Relaxed structures: Fm-3m TiC(100) on Im-3m Fe(100)

4 cells of TiC(100) on 5 of Fe(100), with [01-1] along [02-1]; the film is strained by +4.3% and +4.3% in the plane and −1.8% along its normal. The learned potential PET-MAD placed the film on the substrate, for up to three pairs of terminations. DFT then relaxed up to 6 Å on each side of the interface, with the rest of the substrate held and the rest of the film rigid, and the same atoms of each slab alone.

The interface (24 C, 45 Fe and 24 Ti atoms), relaxed in r2SCAN+rVV10:
93
Lattice="2.855 5.7099 0 -5.7099 2.855 0 0 0 38.4" pbc="T T F"
Fe 0 0 7.229
Fe -2.855 2.855 7.229
Fe 0 2.855 7.229
Fe -2.855 5.71 7.229
Fe 0 5.71 7.229
Fe -1.427 1.427 8.656
Fe -4.282 4.282 8.656
Fe -1.428 4.282 8.656
Fe 1.427 4.282 8.656
Fe -1.427 7.137 8.656
Fe 0 0 10.084
Fe -2.855 2.855 10.084
Fe 0 2.855 10.084
Fe -2.855 5.71 10.084
Fe 0 5.71 10.084
Fe -1.427 1.427 11.511
Fe -4.282 4.282 11.511
Fe -1.428 4.282 11.511
Fe 1.427 4.282 11.511
Fe -1.427 7.137 11.511
Fe 0 0 12.939
Fe -2.855 2.855 12.939
Fe 0 2.855 12.939
Fe -2.855 5.71 12.939
Fe 0 5.71 12.939
Fe -1.425 1.429 14.358
Fe -4.28 4.279 14.358
Fe -1.427 4.282 14.361
Fe 1.426 4.284 14.358
Fe -1.429 7.134 14.358
Fe -2.832 2.834 15.794
Fe 0.019 2.875 15.794
Fe -2.873 5.686 15.794
Fe -0.022 5.727 15.794
Fe -2.854 8.563 15.774
Fe -1.367 1.426 17.211
Fe -4.281 4.219 17.211
Fe -1.427 4.28 17.214
Fe 1.427 4.34 17.211
Fe -1.486 7.133 17.211
Fe -2.854 8.56 18.601
Fe -2.627 2.683 18.684
Fe 0.169 3.077 18.684
Fe -3.023 5.48 18.685
Fe -0.225 5.874 18.685
C -1.427 4.279 19.49
C -4.282 5.704 20.373
C 0.001 7.132 20.373
Ti -0.797 1.98 20.625
Ti -3.723 3.647 20.626
Ti 0.87 4.906 20.625
Ti -2.056 6.573 20.626
C -2.854 8.559 20.586
C -0.74 2.15 22.661
C -3.552 3.59 22.661
C 0.699 4.962 22.661
Ti -4.281 5.704 22.702
C -2.112 6.401 22.661
Ti 0.001 7.131 22.702
Ti -2.854 8.558 22.729
Ti -1.426 4.276 22.796
Ti -0.71 2.118 24.813
Ti -3.584 3.559 24.813
C -1.426 4.276 24.776
Ti 0.731 4.991 24.813
C -4.281 5.703 24.782
Ti -2.142 6.433 24.813
C 0.001 7.131 24.782
C -2.854 8.558 24.797
C -0.711 2.133 26.925
C -3.566 3.561 26.925
Ti -1.427 4.277 26.918
C 0.716 4.988 26.925
Ti -4.282 5.704 26.918
C -2.139 6.416 26.925
Ti 0 7.132 26.918
Ti -2.855 8.559 26.918
Ti -0.711 2.136 29.034
Ti -3.566 3.563 29.034
C -1.429 4.275 29.044
Ti 0.716 4.991 29.034
C -4.283 5.702 29.044
Ti -2.139 6.418 29.034
C -0.001 7.13 29.044
C -2.856 8.557 29.044
Ti -1.426 4.276 31.08
Ti -4.281 5.704 31.08
Ti 0.001 7.131 31.08
Ti -2.854 8.559 31.08
C -0.712 2.135 31.167
C -3.567 3.562 31.167
C 0.715 4.99 31.167
C -2.14 6.417 31.167

The strained slab of Fm-3m TiC(100) alone (24 C and 24 Ti atoms), relaxed in r2SCAN+rVV10:
48
Lattice="2.855 5.7099 0 -5.7099 2.855 0 0 0 24" pbc="T T F"
C -1.427 4.277 6.691
C -4.282 5.704 6.691
C 0 7.131 6.691
C -2.855 8.559 6.691
Ti -0.713 2.135 6.785
Ti -3.568 3.563 6.785
Ti 0.715 4.99 6.785
Ti -2.14 6.418 6.785
C -0.713 2.135 8.808
C -3.568 3.563 8.808
Ti -1.427 4.277 8.831
C 0.715 4.99 8.808
Ti -4.282 5.704 8.831
C -2.14 6.418 8.808
Ti 0.001 7.132 8.831
Ti -2.854 8.559 8.831
Ti -0.713 2.135 10.942
Ti -3.568 3.563 10.942
C -1.427 4.276 10.928
Ti 0.715 4.99 10.942
C -4.282 5.704 10.928
Ti -2.14 6.418 10.942
C 0.001 7.131 10.928
C -2.854 8.559 10.928
C -0.711 2.134 13.068
C -3.566 3.561 13.068
Ti -1.427 4.277 13.061
C 0.716 4.989 13.068
Ti -4.282 5.705 13.061
C -2.139 6.416 13.068
Ti 0 7.132 13.061
Ti -2.855 8.559 13.061
Ti -0.711 2.136 15.177
Ti -3.566 3.564 15.177
C -1.429 4.275 15.187
Ti 0.716 4.991 15.177
C -4.283 5.703 15.187
Ti -2.139 6.419 15.177
C -0.001 7.13 15.187
C -2.856 8.558 15.187
Ti -1.426 4.277 17.222
Ti -4.281 5.704 17.222
Ti 0.001 7.132 17.222
Ti -2.854 8.559 17.222
C -0.712 2.135 17.31
C -3.567 3.563 17.31
C 0.715 4.99 17.31
C -2.14 6.418 17.31
